K2Ti2F4BrCl3 (I4mm)

K2Ti2F4BrCl3 was modelled from KTiF2Cl2 (P4/mmm; itself a constructed crystal) by replacing 25% of the Cl by Br in an ordered pattern.

Our DFT code relaxed the cell in r2SCAN, with our DFT code's soft PAW datasets, plane waves to 500 eV, Gaussian smearing of 0.1 eV. A copy was also relaxed with PBEsol (our DFT code) and the machine-learned potential SevenNet-0.

Computing times, on virtual CPUs of a shared AMD EPYC server
Method | k-points | One run
r2SCAN (our DFT code) | 6×6×6 | 2.6 min on 1 CPU
PBEsol (our DFT code) | 6×6×6 | 82 s on 1 CPU
SevenNet-0 | n/a | under 1 s on 1 CPU
One run is the wall time to compute the 12-atom cell from scratch, at fixed geometry with those k-points, plus any analysis of its bands, orbitals and charges, which differs between methods.

r2SCAN often misses the gap of magnetic compounds like this one. The formation energy's elemental references include the Br2 molecule. Bulk K2Ti2F4BrCl3 was computed with parallel spins. At its relaxed geometry under PBEsol, one antiparallel start ends within 15 meV per magnetic atom, so the true order is left open. The k-mesh alone can make changes of about 3% in the density of states, so its trend here is hardly resolved. A review of the runs doubts the band gap and density of states from r2SCAN (our DFT code) and r2SCAN (our DFT code, second run), as the run may have ended in a false, metastable or unconverged electronic or spin state.

Tetragonal, I4mm (No. 107), with a = 5.543 Å, c = 16.827 Å
F 8c (0.250, 0.250, 0.2520)
Br 2a (0, 0, 0.1000)
Cl 2a (0, 0, 0.6050), 2a (0, 0, 0.3987), 2a (0, 0, 0.8950)
K 4b (0, 1/2, 0.4950)
Ti 2a (0, 0, 0.2535), 2a (0, 0, 0.7497)

At 0 K, r2SCAN finds it unstable, with imaginary vibration at the zone centre (down to 1751i cm⁻¹), though PBEsol finds no imaginary vibration at the zone centre.

Property | r2SCAN | PBEsol | SevenNet-0
Formation energy (eV/atom) | −2.771 | −2.505 | −2.512
Spin moment per atom (μB) | 0.17 | 0.17 | n/a
Volume per atom (Å³) | 21.54 | 21.08 | 22.19
Bulk modulus (GPa) | n/a | 50 | 42

It has no band gap in r2SCAN, and the states at the Fermi level are mainly Ti d. The hybrid HSE06 in our DFT code has no result, as its electronic state failed the program's own checks. The hybrid HSE06 in the program VASP has no result, as it failed a test of convergence.